Relaxed crystal structures

Pt3Pb2Se2 (Pmmn), relaxed in r2SCAN+rVV10:
{"group": "Pmmn", "origin": 2, "cell": {"a": 5.619, "b": 8.773, "c": 6.322}, "sites": [["Pt", "2a", 0.25, 0.25, 0.3513], ["Pt", "4c", 0, 0, 0], ["Pb", "2a", 0.25, 0.25, 0.7852], ["Pb", "2b", 0.25, 0.75, 0.7519], ["Se", "4e", 0.25, 0.5257, 0.3159]]}

Pt3Sn2Te2 (P-3m1), relaxed in r2SCAN+rVV10:
{"group": "P-3m1", "cell": {"a": 4.074, "c": 10.772}, "sites": [["Pt", "1a", 0, 0, 0], ["Pt", "2c", 0, 0, 0.258], ["Sn", "2d", "1/3", "2/3", 0.1309], ["Te", "2d", "2/3", "1/3", 0.3813]]}

Pd3C2O2 (P-31m), relaxed in r2SCAN+rVV10:
{"group": "P-31m", "cell": {"a": 4.894, "c": 10.35}, "sites": [["Pd", "6k", 0.3371, 0, 0.1158], ["C", "4h", "1/3", "2/3", 0.2436], ["O", "4h", "1/3", "2/3", 0.3558]]}

Pt3C2O2 (P-31m), relaxed in r2SCAN+rVV10:
{"group": "P-31m", "cell": {"a": 4.832, "c": 10.522}, "sites": [["Pt", "6k", 0.3311, 0, 0.1207], ["C", "4h", "1/3", "2/3", 0.2489], ["O", "4h", "1/3", "2/3", 0.3598]]}

Pt3C2O2 (P-31m), relaxed in PBEsol:
{"group": "P-31m", "cell": {"a": 4.82, "c": 11.241}, "sites": [["Pt", "6k", 0.332, 0, 0.1119], ["C", "4h", "1/3", "2/3", 0.2318], ["O", "4h", "1/3", "2/3", 0.3363]]}

Ni3Pb2Se2 (R-3m), relaxed in r2SCAN+rVV10:
{"group": "R-3m", "cell": {"a": 5.61, "c": 14.248}, "sites": [["Ni", "9d", 0.5, 0, 0.5], ["Pb", "3a", 0, 0, 0], ["Pb", "3b", 0, 0, 0.5], ["Se", "6c", 0, 0, 0.2796]]}

Pt3Pb2Te2 (P-3m1), relaxed in r2SCAN+rVV10:
{"group": "P-3m1", "cell": {"a": 4.165, "c": 10.819}, "sites": [["Pt", "1a", 0, 0, 0], ["Pt", "2c", 0, 0, 0.2659], ["Pb", "2d", "1/3", "2/3", 0.1326], ["Te", "2d", "2/3", "1/3", 0.38]]}

Pd3Pb2Se2 (R-3m), relaxed in r2SCAN+rVV10:
{"group": "R-3m", "cell": {"a": 5.94, "c": 14.586}, "sites": [["Pd", "9d", 0.5, 0, 0.5], ["Pb", "3a", 0, 0, 0], ["Pb", "3b", 0, 0, 0.5], ["Se", "6c", 0, 0, 0.2879]]}
